Relaxed structures from a DFT study of these cases:
- a single Rh adatom on bare β-Si3N4(0001)
- a 2-atom Rh cluster on bare β-Si3N4(0001)
- a 3-atom Rh cluster on bare β-Si3N4(0001)
- a 4-atom Rh cluster on bare β-Si3N4(0001)
- a 5-atom Rh cluster on bare β-Si3N4(0001)
- a 6-atom Rh cluster on bare β-Si3N4(0001)

They can include metastable forms and reference structures, such as a clean host or a free molecule. Learned potentials proposed many of the starting structures, and made any amorphous part.

A slab (H18N60Rh2Si45, net moment 2 μB), relaxed in rev-vdW-DF2 with the first 60 atoms held:
125
Lattice="13.1581 0 0 -6.5791 11.3953 0 0 0 25.8" pbc="T T F"
H 10.907 0.976 2
H 6.859 1.36 2
H 1.971 1.461 2
H 4.328 4.775 2
H 0.28 5.159 2
H 8.55 5.26 2
H -2.251 8.573 2
H 6.859 8.957 2
H 1.971 9.058 2
H 4.547 1.866 2.36
H -0.658 2.726 2.36
H 9.269 3.005 2.36
H -2.032 5.664 2.36
H 5.922 6.525 2.36
H 2.69 6.803 2.36
H 4.547 9.463 2.36
H -0.657 10.323 2.36
H -3.889 10.601 2.36
N 8.772 0 3.197
Si 10.487 0.212 3.197
Si 7.731 1.379 3.197
Si 1.52 2.207 3.197
N -0.204 2.392 3.197
N 4.609 2.426 3.197
N 8.752 2.779 3.197
N 2.193 3.798 3.197
Si 3.908 4.011 3.197
Si 1.152 5.177 3.197
Si 8.099 6.006 3.197
N -1.97 6.225 3.197
N 6.376 6.19 3.197
N 2.173 6.577 3.197
N -4.386 7.597 3.197
Si -2.672 7.809 3.197
Si 7.731 8.975 3.197
Si 1.52 9.804 3.197
N -0.204 9.989 3.197
N 4.609 10.023 3.197
N -4.406 10.375 3.197
N 4.386 0 4.649
N 10.985 1.02 4.649
N 1.97 1.372 4.649
N 6.782 1.406 4.649
Si 5.059 1.591 4.649
Si -1.152 2.42 4.649
Si 9.251 3.586 4.649
N -2.193 3.798 4.649
N 4.406 4.818 4.649
N 0.203 5.205 4.649
N 8.549 5.171 4.649
Si -1.52 5.39 4.649
Si 5.427 6.218 4.649
Si 2.672 7.384 4.649
N 4.386 7.597 4.649
N -2.173 8.617 4.649
N 1.97 8.969 4.649
N 6.782 9.003 4.649
Si 5.059 9.188 4.649
Si -1.152 10.017 4.649
Si -3.908 11.183 4.649
Si 10.496 0.191 6.1
Si 7.742 1.402 6.089
Si 1.503 2.212 6.106
N -0.222 2.399 6.107
N 4.67 2.414 6.136
N 8.719 2.833 6.125
N 2.207 3.801 6.134
Si 3.938 3.988 6.098
Si 1.164 5.194 6.087
Si 8.053 5.999 6.09
N 6.324 6.144 6.142
N -1.905 6.237 6.12
N 2.155 6.621 6.129
N -4.374 7.578 6.118
Si -2.653 7.796 6.088
Si 7.755 8.975 6.085
Si 1.501 9.793 6.093
N -0.228 9.936 6.127
N 4.649 10.012 6.131
N -4.404 10.394 6.112
N 2.187 11.391 6.128
N 10.903 1.071 7.517
Si -1.241 2.467 7.533
N 6.825 8.847 7.524
N 6.845 1.329 7.591
N 1.964 1.403 7.564
N 10.918 3.851 7.564
N 4.305 4.809 7.602
N 0.212 5.069 7.557
N 8.563 5.246 7.585
Si -1.506 5.412 7.646
N -2.275 8.651 7.581
N 2.067 9.033 7.58
Si 5.122 9.185 7.628
Si -3.889 11.213 7.594
N -2.176 11.394 7.609
Si 5.106 1.586 7.675
Si 9.211 3.623 7.655
Si 5.393 6.194 7.694
Si 2.657 7.374 7.676
N 4.378 7.616 7.682
Si -1.144 10.003 7.663
Si 8.017 1.43 8.839
Si 3.797 3.718 8.843
Si 1.357 5.138 8.825
Si -2.746 7.587 8.828
Si 1.403 9.996 8.818
Si 7.897 6.165 8.858
N -0.343 2.474 9.022
Si 7.753 9.045 8.969
N 5.025 10.23 9.021
N -4.462 10.43 9.007
Si 10.689 0.282 9.068
Si 1.318 1.991 9.078
N 4.638 2.366 9.094
N 8.801 2.821 9.092
N -1.956 6.202 9.072
N 6.309 6.193 9.12
N 2.174 6.515 9.054
N -0.193 10.018 9.063
N 2.119 3.655 9.322
N 8.747 7.615 9.33
N 2.316 11.387 9.299
Rh -6.304 11.094 9.776
Rh 11.902 1.573 10.483

A slab (H18N60Rh3Si45, net moment 3 μB), relaxed in r2SCAN+rVV10 with the first 60 atoms held:
126
Lattice="13.1581 0 0 -6.5791 11.3953 0 0 0 25.8" pbc="T T F"
H 10.907 0.976 2
H 6.859 1.36 2
H 1.971 1.461 2
H 4.328 4.775 2
H 0.28 5.159 2
H 8.55 5.26 2
H -2.251 8.573 2
H 6.859 8.957 2
H 1.971 9.058 2
H 4.547 1.866 2.36
H -0.658 2.726 2.36
H 9.269 3.005 2.36
H -2.032 5.664 2.36
H 5.922 6.525 2.36
H 2.69 6.803 2.36
H 4.547 9.463 2.36
H -0.657 10.323 2.36
H -3.889 10.601 2.36
N 8.772 0 3.197
Si 10.487 0.212 3.197
Si 7.731 1.379 3.197
Si 1.52 2.207 3.197
N -0.204 2.392 3.197
N 4.609 2.426 3.197
N 8.752 2.779 3.197
N 2.193 3.798 3.197
Si 3.908 4.011 3.197
Si 1.152 5.177 3.197
Si 8.099 6.006 3.197
N -1.97 6.225 3.197
N 6.376 6.19 3.197
N 2.173 6.577 3.197
N -4.386 7.597 3.197
Si -2.672 7.809 3.197
Si 7.731 8.975 3.197
Si 1.52 9.804 3.197
N -0.204 9.989 3.197
N 4.609 10.023 3.197
N -4.406 10.375 3.197
N 4.386 0 4.649
N 10.985 1.02 4.649
N 1.97 1.372 4.649
N 6.782 1.406 4.649
Si 5.059 1.591 4.649
Si -1.152 2.42 4.649
Si 9.251 3.586 4.649
N -2.193 3.798 4.649
N 4.406 4.818 4.649
N 0.203 5.205 4.649
N 8.549 5.171 4.649
Si -1.52 5.39 4.649
Si 5.427 6.218 4.649
Si 2.672 7.384 4.649
N 4.386 7.597 4.649
N -2.173 8.617 4.649
N 1.97 8.969 4.649
N 6.782 9.003 4.649
Si 5.059 9.188 4.649
Si -1.152 10.017 4.649
Si -3.908 11.183 4.649
Si 10.497 0.2 6.076
Si 7.746 1.4 6.091
Si 1.503 2.205 6.076
N -0.221 2.345 6.108
N 4.617 2.405 6.104
N 8.766 2.797 6.104
N 2.19 3.804 6.124
Si 3.917 3.987 6.091
Si 1.17 5.211 6.076
Si 8.073 6.009 6.091
N -1.912 6.214 6.121
N 6.353 6.194 6.104
N 2.155 6.633 6.121
N -4.38 7.597 6.124
Si -2.652 7.777 6.076
Si 7.737 8.991 6.076
Si 1.481 9.804 6.076
N -0.242 9.944 6.121
N 4.658 10.032 6.109
N -4.438 10.414 6.109
N 2.19 11.39 6.124
N 10.882 1.071 7.548
N 2.066 1.436 7.548
N 6.796 1.387 7.528
N 4.382 4.815 7.529
N 8.558 5.194 7.529
N 6.789 8.888 7.548
Si 5.063 1.523 7.558
Si -1.136 2.408 7.635
Si 9.306 3.624 7.558
N -2.15 3.806 7.575
N 0.272 5.148 7.569
Si -1.46 5.384 7.647
Si 5.367 6.247 7.558
Si 2.647 7.439 7.647
N 4.358 7.631 7.575
N -2.257 8.586 7.569
N 1.985 9.057 7.569
Si 5.062 9.208 7.635
Si -1.186 9.968 7.646
Si -3.927 11.175 7.635
N -2.209 11.353 7.574
Si 10.363 0.021 8.777
Si 1.415 2.409 8.777
Si 1.447 5.248 8.799
Si -2.758 7.518 8.799
Si 7.959 8.966 8.777
Si 1.311 10.025 8.799
Si 7.665 1.559 9.024
N -0.173 2.416 9.014
N 4.621 2.351 9.002
N 8.807 2.828 9.001
Si 4.095 3.976 9.024
Si 7.976 5.86 9.025
N 6.305 6.214 9.002
N 4.573 10.038 9.014
N -4.402 10.339 9.015
N -1.948 6.159 9.058
N 2.22 6.629 9.058
N -0.272 10.005 9.058
N 8.706 0.084 9.264
N 2.298 3.814 9.264
N 8.733 7.5 9.264
Rh 5.998 2.369 10.423
Rh 8.105 4.01 10.423
Rh 5.635 5.008 10.42

A slab (H18N60Rh3Si45, net moment 1 μB), relaxed in r2SCAN+rVV10 with the first 60 atoms held:
126
Lattice="13.1581 0 0 -6.5791 11.3953 0 0 0 25.8" pbc="T T F"
H 10.907 0.976 2
H 6.859 1.36 2
H 1.971 1.461 2
H 4.328 4.775 2
H 0.28 5.159 2
H 8.55 5.26 2
H -2.251 8.573 2
H 6.859 8.957 2
H 1.971 9.058 2
H 4.547 1.866 2.36
H -0.658 2.726 2.36
H 9.269 3.005 2.36
H -2.032 5.664 2.36
H 5.922 6.525 2.36
H 2.69 6.803 2.36
H 4.547 9.463 2.36
H -0.657 10.323 2.36
H -3.889 10.601 2.36
N 8.772 0 3.197
Si 10.487 0.212 3.197
Si 7.731 1.379 3.197
Si 1.52 2.207 3.197
N -0.204 2.392 3.197
N 4.609 2.426 3.197
N 8.752 2.779 3.197
N 2.193 3.798 3.197
Si 3.908 4.011 3.197
Si 1.152 5.177 3.197
Si 8.099 6.006 3.197
N -1.97 6.225 3.197
N 6.376 6.19 3.197
N 2.173 6.577 3.197
N -4.386 7.597 3.197
Si -2.672 7.809 3.197
Si 7.731 8.975 3.197
Si 1.52 9.804 3.197
N -0.204 9.989 3.197
N 4.609 10.023 3.197
N -4.406 10.375 3.197
N 4.386 0 4.649
N 10.985 1.02 4.649
N 1.97 1.372 4.649
N 6.782 1.406 4.649
Si 5.059 1.591 4.649
Si -1.152 2.42 4.649
Si 9.251 3.586 4.649
N -2.193 3.798 4.649
N 4.406 4.818 4.649
N 0.203 5.205 4.649
N 8.549 5.171 4.649
Si -1.52 5.39 4.649
Si 5.427 6.218 4.649
Si 2.672 7.384 4.649
N 4.386 7.597 4.649
N -2.173 8.617 4.649
N 1.97 8.969 4.649
N 6.782 9.003 4.649
Si 5.059 9.188 4.649
Si -1.152 10.017 4.649
Si -3.908 11.183 4.649
N 8.778 0.002 6.124
Si 10.507 0.18 6.076
Si 7.737 1.393 6.077
Si 1.483 2.206 6.077
N -0.24 2.348 6.119
N 4.658 2.431 6.111
N 8.718 2.818 6.109
N 2.189 3.793 6.123
Si 3.917 3.996 6.075
Si 1.166 5.198 6.09
Si 8.082 6.006 6.074
N 6.359 6.143 6.107
N -1.964 6.205 6.103
N 2.188 6.593 6.102
N -4.391 7.604 6.119
Si -2.663 7.787 6.093
Si 7.75 9.011 6.076
Si 1.495 9.808 6.092
N -0.226 9.988 6.105
N 4.667 10.014 6.119
N -4.423 10.434 6.123
N 4.301 4.871 7.542
N 0.216 5.191 7.528
N 8.642 5.238 7.547
N -2.211 8.611 7.534
N 1.995 8.996 7.522
N 4.369 0.025 7.595
N 10.908 0.992 7.567
N 6.792 1.286 7.554
N 1.99 1.463 7.571
Si 5.063 1.609 7.64
Si -1.184 2.378 7.643
Si 9.232 3.584 7.632
N 10.949 3.76 7.566
Si -1.518 5.327 7.559
Si 5.443 6.204 7.632
Si 2.733 7.425 7.55
N 4.434 7.605 7.569
N 6.848 8.947 7.566
Si 5.118 9.182 7.642
Si -1.21 10.028 7.56
Si -3.93 11.236 7.653
Si 7.967 1.377 8.776
Si 1.315 2.44 8.796
Si 3.786 3.827 8.777
Si 7.983 6.207 8.776
Si -5.138 9.048 8.799
Si 3.829 11.324 8.8
N 4.572 2.446 9.014
N 8.761 2.75 9.015
Si 1.089 5.378 9.02
N -1.971 6.137 9.014
N 6.395 6.201 9.017
N 2.235 6.638 8.996
Si -2.499 7.777 9.044
Si 1.455 9.648 9.041
N -0.245 9.932 8.997
N -0.269 2.423 9.055
N 4.625 9.955 9.057
N -4.374 10.433 9.059
N 2.128 3.896 9.262
N -4.299 7.611 9.262
N 2.163 11.308 9.266
Rh -0.793 8.636 10.343
Rh -0.576 6.119 10.41
Rh 1.762 7.87 10.459

A slab (H18N60Rh3Si45, net moment 1 μB), relaxed in r2SCAN+rVV10 with the first 60 atoms held:
126
Lattice="13.1581 0 0 -6.5791 11.3953 0 0 0 25.8" pbc="T T F"
H 10.907 0.976 2
H 6.859 1.36 2
H 1.971 1.461 2
H 4.328 4.775 2
H 0.28 5.159 2
H 8.55 5.26 2
H -2.251 8.573 2
H 6.859 8.957 2
H 1.971 9.058 2
H 4.547 1.866 2.36
H -0.658 2.726 2.36
H 9.269 3.005 2.36
H -2.032 5.664 2.36
H 5.922 6.525 2.36
H 2.69 6.803 2.36
H 4.547 9.463 2.36
H -0.657 10.323 2.36
H -3.889 10.601 2.36
N 8.772 0 3.197
Si 10.487 0.212 3.197
Si 7.731 1.379 3.197
Si 1.52 2.207 3.197
N -0.204 2.392 3.197
N 4.609 2.426 3.197
N 8.752 2.779 3.197
N 2.193 3.798 3.197
Si 3.908 4.011 3.197
Si 1.152 5.177 3.197
Si 8.099 6.006 3.197
N -1.97 6.225 3.197
N 6.376 6.19 3.197
N 2.173 6.577 3.197
N -4.386 7.597 3.197
Si -2.672 7.809 3.197
Si 7.731 8.975 3.197
Si 1.52 9.804 3.197
N -0.204 9.989 3.197
N 4.609 10.023 3.197
N -4.406 10.375 3.197
N 4.386 0 4.649
N 10.985 1.02 4.649
N 1.97 1.372 4.649
N 6.782 1.406 4.649
Si 5.059 1.591 4.649
Si -1.152 2.42 4.649
Si 9.251 3.586 4.649
N -2.193 3.798 4.649
N 4.406 4.818 4.649
N 0.203 5.205 4.649
N 8.549 5.171 4.649
Si -1.52 5.39 4.649
Si 5.427 6.218 4.649
Si 2.672 7.384 4.649
N 4.386 7.597 4.649
N -2.173 8.617 4.649
N 1.97 8.969 4.649
N 6.782 9.003 4.649
Si 5.059 9.188 4.649
Si -1.152 10.017 4.649
Si -3.908 11.183 4.649
Si 10.518 0.18 6.084
Si 7.749 1.389 6.068
Si 1.472 2.202 6.074
N -0.251 2.344 6.122
N 4.669 2.452 6.098
N 8.731 2.812 6.106
N 2.202 3.776 6.105
Si 3.917 3.999 6.072
Si 1.165 5.159 6.089
Si 8.091 6.013 6.083
N -1.946 6.2 6.101
N 6.357 6.171 6.114
N 2.172 6.583 6.105
Si -2.623 7.786 6.104
Si 7.743 9.003 6.082
Si 1.476 9.816 6.089
N 4.653 9.992 6.131
N -0.221 10.066 6.08
N -4.429 10.417 6.11
N 2.215 11.381 6.137
N -4.36 7.618 6.159
N 4.32 0.079 7.491
N 6.794 1.302 7.51
N 0.197 4.998 7.496
N 8.647 5.237 7.546
N -1.983 8.596 7.533
N 10.898 1.008 7.568
N 1.97 1.436 7.556
Si 5.079 1.623 7.609
Si 9.207 3.574 7.648
N 10.922 3.772 7.645
N 4.302 4.861 7.557
Si -1.522 5.325 7.585
Si 5.429 6.208 7.645
Si 2.653 7.389 7.602
N 4.36 7.588 7.649
N 1.768 8.94 7.583
N 6.838 8.932 7.579
Si -1.184 10.169 7.552
Si -3.939 11.231 7.616
Si -1.186 2.389 7.662
Si 5.096 9.172 7.67
Rh -0.01 7.584 8.09
Si 7.906 1.383 8.794
Si 1.324 2.377 8.807
Si 3.832 3.763 8.764
Si 7.999 6.207 8.777
Si -5.114 9.003 8.797
Si 3.807 11.341 8.8
N -1.615 6.393 8.904
N 1.776 6.694 8.924
N 4.658 2.416 9.024
N 8.691 2.766 9.023
N 6.41 6.226 9.01
N 4.604 9.974 9.05
N -4.298 10.373 9.021
N -0.34 10.39 9.028
N -0.257 2.38 9.066
Si 1.011 5.16 9.06
Si -2.408 7.877 9.149
Si 1.272 9.771 9.146
N 2.191 3.802 9.243
N -4.244 7.585 9.264
N 2.156 11.343 9.276
Rh 0.74 8.035 10.4
Rh -1.377 9.437 10.444

A slab (H18N60Rh3Si45, net moment 3 μB), relaxed in PBEsol with the first 60 atoms held:
126
Lattice="13.1581 0 0 -6.5791 11.3953 0 0 0 25.8" pbc="T T F"
H 10.907 0.976 2
H 6.859 1.36 2
H 1.971 1.461 2
H 4.328 4.775 2
H 0.28 5.159 2
H 8.55 5.26 2
H -2.251 8.573 2
H 6.859 8.957 2
H 1.971 9.058 2
H 4.547 1.866 2.36
H -0.658 2.726 2.36
H 9.269 3.005 2.36
H -2.032 5.664 2.36
H 5.922 6.525 2.36
H 2.69 6.803 2.36
H 4.547 9.463 2.36
H -0.657 10.323 2.36
H -3.889 10.601 2.36
N 8.772 0 3.197
Si 10.487 0.212 3.197
Si 7.731 1.379 3.197
Si 1.52 2.207 3.197
N -0.204 2.392 3.197
N 4.609 2.426 3.197
N 8.752 2.779 3.197
N 2.193 3.798 3.197
Si 3.908 4.011 3.197
Si 1.152 5.177 3.197
Si 8.099 6.006 3.197
N -1.97 6.225 3.197
N 6.376 6.19 3.197
N 2.173 6.577 3.197
N -4.386 7.597 3.197
Si -2.672 7.809 3.197
Si 7.731 8.975 3.197
Si 1.52 9.804 3.197
N -0.204 9.989 3.197
N 4.609 10.023 3.197
N -4.406 10.375 3.197
N 4.386 0 4.649
N 10.985 1.02 4.649
N 1.97 1.372 4.649
N 6.782 1.406 4.649
Si 5.059 1.591 4.649
Si -1.152 2.42 4.649
Si 9.251 3.586 4.649
N -2.193 3.798 4.649
N 4.406 4.818 4.649
N 0.203 5.205 4.649
N 8.549 5.171 4.649
Si -1.52 5.39 4.649
Si 5.427 6.218 4.649
Si 2.672 7.384 4.649
N 4.386 7.597 4.649
N -2.173 8.617 4.649
N 1.97 8.969 4.649
N 6.782 9.003 4.649
Si 5.059 9.188 4.649
Si -1.152 10.017 4.649
Si -3.908 11.183 4.649
Si 10.497 0.205 6.085
Si 7.742 1.398 6.099
Si 1.508 2.202 6.085
N -0.218 2.343 6.114
N 4.617 2.406 6.109
N 8.765 2.795 6.109
N 2.189 3.804 6.137
Si 3.918 3.992 6.1
Si 1.166 5.209 6.085
Si 8.077 6.006 6.1
N -1.91 6.215 6.127
N 6.355 6.194 6.109
N 2.152 6.633 6.127
N -4.38 7.598 6.137
Si -2.651 7.781 6.085
Si 7.732 8.988 6.085
Si 1.484 9.801 6.085
N -0.242 9.942 6.127
N 4.659 10.035 6.114
N -4.442 10.413 6.114
N 2.19 11.39 6.137
N 6.792 1.386 7.541
N 4.383 4.82 7.541
N 8.562 5.19 7.541
N 10.878 1.085 7.557
N 2.08 1.432 7.557
Si 5.057 1.526 7.569
Si -1.124 2.413 7.645
Si 9.308 3.617 7.569
N -2.147 3.807 7.583
N 0.268 5.146 7.58
Si 5.372 6.253 7.569
N 4.355 7.633 7.583
N -2.257 8.59 7.58
N 6.779 8.878 7.557
N 1.988 9.055 7.58
Si 5.051 9.215 7.645
Si -3.927 11.162 7.645
N -2.209 11.351 7.583
Si -1.466 5.391 7.659
Si 2.643 7.43 7.659
Si -1.177 9.97 7.659
Si 10.355 0.027 8.786
Si 1.425 2.414 8.786
Si 1.453 5.241 8.811
Si -2.766 7.516 8.811
Si 7.957 8.954 8.786
Si 1.313 10.033 8.811
N 4.621 2.346 9.03
N -0.17 2.422 9.037
N 8.816 2.828 9.029
N 6.301 6.221 9.029
N 4.566 10.037 9.037
N -4.397 10.331 9.037
Si 7.65 1.56 9.051
Si 4.106 3.99 9.052
Si 7.982 5.844 9.052
N -1.952 6.151 9.086
N 2.228 6.629 9.086
N -0.276 10.011 9.086
N 8.702 0.093 9.296
N 2.309 3.813 9.296
N 8.727 7.489 9.297
Rh 5.99 2.394 10.426
Rh 8.087 3.988 10.425
Rh 5.659 5.011 10.425

A slab (H18N60Rh3Si45, net moment 3 μB), relaxed in rev-vdW-DF2 with the first 60 atoms held:
126
Lattice="13.1581 0 0 -6.5791 11.3953 0 0 0 25.8" pbc="T T F"
H 10.907 0.976 2
H 6.859 1.36 2
H 1.971 1.461 2
H 4.328 4.775 2
H 0.28 5.159 2
H 8.55 5.26 2
H -2.251 8.573 2
H 6.859 8.957 2
H 1.971 9.058 2
H 4.547 1.866 2.36
H -0.658 2.726 2.36
H 9.269 3.005 2.36
H -2.032 5.664 2.36
H 5.922 6.525 2.36
H 2.69 6.803 2.36
H 4.547 9.463 2.36
H -0.657 10.323 2.36
H -3.889 10.601 2.36
N 8.772 0 3.197
Si 10.487 0.212 3.197
Si 7.731 1.379 3.197
Si 1.52 2.207 3.197
N -0.204 2.392 3.197
N 4.609 2.426 3.197
N 8.752 2.779 3.197
N 2.193 3.798 3.197
Si 3.908 4.011 3.197
Si 1.152 5.177 3.197
Si 8.099 6.006 3.197
N -1.97 6.225 3.197
N 6.376 6.19 3.197
N 2.173 6.577 3.197
N -4.386 7.597 3.197
Si -2.672 7.809 3.197
Si 7.731 8.975 3.197
Si 1.52 9.804 3.197
N -0.204 9.989 3.197
N 4.609 10.023 3.197
N -4.406 10.375 3.197
N 4.386 0 4.649
N 10.985 1.02 4.649
N 1.97 1.372 4.649
N 6.782 1.406 4.649
Si 5.059 1.591 4.649
Si -1.152 2.42 4.649
Si 9.251 3.586 4.649
N -2.193 3.798 4.649
N 4.406 4.818 4.649
N 0.203 5.205 4.649
N 8.549 5.171 4.649
Si -1.52 5.39 4.649
Si 5.427 6.218 4.649
Si 2.672 7.384 4.649
N 4.386 7.597 4.649
N -2.173 8.617 4.649
N 1.97 8.969 4.649
N 6.782 9.003 4.649
Si 5.059 9.188 4.649
Si -1.152 10.017 4.649
Si -3.908 11.183 4.649
Si 10.497 0.204 6.09
Si 7.741 1.399 6.105
Si 1.506 2.202 6.09
N -0.221 2.343 6.121
N 4.62 2.406 6.115
N 8.765 2.798 6.115
N 2.19 3.804 6.137
Si 3.92 3.992 6.105
Si 1.166 5.21 6.09
Si 8.076 6.004 6.105
N -1.911 6.213 6.133
N 6.352 6.192 6.115
N 2.154 6.634 6.133
N -4.38 7.596 6.138
Si -2.65 7.78 6.09
Si 7.733 8.989 6.09
Si 1.483 9.8 6.09
N -0.243 9.943 6.133
N 4.66 10.032 6.121
N -4.439 10.415 6.121
N 2.189 11.39 6.137
N 10.879 1.075 7.57
N 2.071 1.437 7.57
N 6.797 1.389 7.556
Si 5.061 1.53 7.581
Si 9.302 3.618 7.581
N -2.15 3.806 7.593
N 4.383 4.814 7.556
N 0.27 5.149 7.591
N 8.556 5.192 7.556
Si 5.374 6.247 7.581
N 4.358 7.631 7.593
N -2.256 8.587 7.591
N 6.788 8.884 7.57
N 1.985 9.055 7.591
N -2.208 11.354 7.593
Si -1.13 2.408 7.656
Si -1.464 5.39 7.668
Si 2.643 7.432 7.668
Si 5.059 9.213 7.657
Si -1.179 9.968 7.668
Si -3.929 11.17 7.657
Si 10.372 0.03 8.822
Si 1.419 2.398 8.822
Si 1.435 5.248 8.845
Si -2.752 7.529 8.845
Si 7.947 8.967 8.822
Si 1.317 10.014 8.845
N 4.622 2.35 9.046
N 8.813 2.827 9.045
N 6.303 6.218 9.045
Si 7.653 1.555 9.072
N -0.18 2.419 9.057
Si 4.099 3.991 9.072
Si 7.985 5.849 9.072
N -1.951 6.15 9.1
N 2.229 6.63 9.1
N -0.277 10.01 9.1
N 4.574 10.03 9.057
N -4.394 10.342 9.057
N 8.707 0.083 9.312
N 2.297 3.813 9.312
N 8.732 7.499 9.312
Rh 5.99 2.365 10.473
Rh 8.114 4.004 10.473
Rh 5.632 5.026 10.474

A slab (H18N60Rh3Si45, net moment 1 μB), relaxed in PBEsol with the first 60 atoms held:
126
Lattice="13.1581 0 0 -6.5791 11.3953 0 0 0 25.8" pbc="T T F"
H 10.907 0.976 2
H 6.859 1.36 2
H 1.971 1.461 2
H 4.328 4.775 2
H 0.28 5.159 2
H 8.55 5.26 2
H -2.251 8.573 2
H 6.859 8.957 2
H 1.971 9.058 2
H 4.547 1.866 2.36
H -0.658 2.726 2.36
H 9.269 3.005 2.36
H -2.032 5.664 2.36
H 5.922 6.525 2.36
H 2.69 6.803 2.36
H 4.547 9.463 2.36
H -0.657 10.323 2.36
H -3.889 10.601 2.36
N 8.772 0 3.197
Si 10.487 0.212 3.197
Si 7.731 1.379 3.197
Si 1.52 2.207 3.197
N -0.204 2.392 3.197
N 4.609 2.426 3.197
N 8.752 2.779 3.197
N 2.193 3.798 3.197
Si 3.908 4.011 3.197
Si 1.152 5.177 3.197
Si 8.099 6.006 3.197
N -1.97 6.225 3.197
N 6.376 6.19 3.197
N 2.173 6.577 3.197
N -4.386 7.597 3.197
Si -2.672 7.809 3.197
Si 7.731 8.975 3.197
Si 1.52 9.804 3.197
N -0.204 9.989 3.197
N 4.609 10.023 3.197
N -4.406 10.375 3.197
N 4.386 0 4.649
N 10.985 1.02 4.649
N 1.97 1.372 4.649
N 6.782 1.406 4.649
Si 5.059 1.591 4.649
Si -1.152 2.42 4.649
Si 9.251 3.586 4.649
N -2.193 3.798 4.649
N 4.406 4.818 4.649
N 0.203 5.205 4.649
N 8.549 5.171 4.649
Si -1.52 5.39 4.649
Si 5.427 6.218 4.649
Si 2.672 7.384 4.649
N 4.386 7.597 4.649
N -2.173 8.617 4.649
N 1.97 8.969 4.649
N 6.782 9.003 4.649
Si 5.059 9.188 4.649
Si -1.152 10.017 4.649
Si -3.908 11.183 4.649
Si 10.523 0.185 6.095
Si 7.744 1.382 6.076
Si 1.474 2.198 6.084
N -0.252 2.343 6.129
N 4.669 2.454 6.103
N 8.728 2.808 6.111
N 2.202 3.775 6.121
Si 3.919 4.005 6.081
Si 1.16 5.157 6.097
Si 8.097 6.01 6.092
N -1.952 6.2 6.104
N 6.36 6.174 6.12
N 2.174 6.58 6.109
Si -2.62 7.793 6.113
Si 7.738 9.001 6.091
Si 1.479 9.813 6.095
N 4.657 9.993 6.139
N -0.218 10.074 6.084
N -4.432 10.417 6.117
N -4.358 7.618 6.18
N 2.219 11.379 6.155
N 4.317 0.074 7.497
N 6.779 1.283 7.517
N 0.186 4.997 7.502
N -1.954 8.587 7.544
N 10.906 1.013 7.584
N 1.968 1.433 7.574
Si 5.064 1.625 7.619
N 4.302 4.877 7.564
N 8.655 5.226 7.556
Si -1.535 5.331 7.591
Si 2.65 7.381 7.612
N 1.75 8.927 7.591
N 6.835 8.927 7.592
Si -1.168 10.172 7.571
Si -3.943 11.22 7.63
Si -1.178 2.4 7.676
Si 9.2 3.552 7.66
N 10.916 3.772 7.66
Si 5.44 6.219 7.655
N 4.358 7.591 7.663
Si 5.092 9.178 7.684
Rh -0.008 7.58 8.076
Si 7.89 1.353 8.813
Si 1.33 2.4 8.82
Si 3.82 3.772 8.77
Si 8.01 6.21 8.785
Si -5.103 8.983 8.808
Si 3.798 11.336 8.812
N -1.576 6.402 8.922
N 1.735 6.711 8.937
N 4.643 2.415 9.044
N 8.69 2.739 9.043
N 6.415 6.243 9.033
N -4.282 10.359 9.046
N -0.258 2.419 9.096
Si 0.96 5.168 9.096
N 4.603 9.967 9.08
N -0.343 10.413 9.071
Si -2.381 7.898 9.179
Si 1.266 9.743 9.17
N 2.183 3.831 9.276
N -4.219 7.574 9.296
N 2.151 11.318 9.312
Rh 0.705 7.993 10.385
Rh -1.362 9.448 10.465
